Relaxed structures: Fm-3m PbS(100) on Fm-3m GeTe(100)

1 cell of PbS(100) on 1 of GeTe(100), with [01-1] along [011]; the film is strained by +0.0% and +0.0% in the plane and +0.2% along its normal. The learned potential PET-MAD placed the film on the substrate, for up to three pairs of terminations. DFT then relaxed up to 6 Å on each side of the interface, with the rest of the substrate held and the rest of the film rigid, and the same atoms of each slab alone.

The strained slab of Fm-3m PbS(100) alone (8 Pb and 8 S atoms), relaxed in r2SCAN+rVV10:
16
Lattice="4.2036 0 0 0 4.2036 0 0 0 34.56" pbc="T T F"
Pb 1.892 2.035 6.883
S 3.997 4.147 6.928
S 1.895 2.042 9.658
Pb 3.994 4.145 9.7
Pb 1.889 2.042 12.812
S 3.991 4.144 12.812
S 1.889 2.042 15.791
Pb 3.991 4.144 15.791
Pb 1.889 2.042 18.77
S 3.991 4.144 18.77
S 1.889 2.042 21.749
Pb 3.991 4.144 21.749
Pb 1.892 2.043 24.859
S 3.997 4.143 24.902
S 1.894 2.044 27.633
Pb 3.995 4.14 27.677
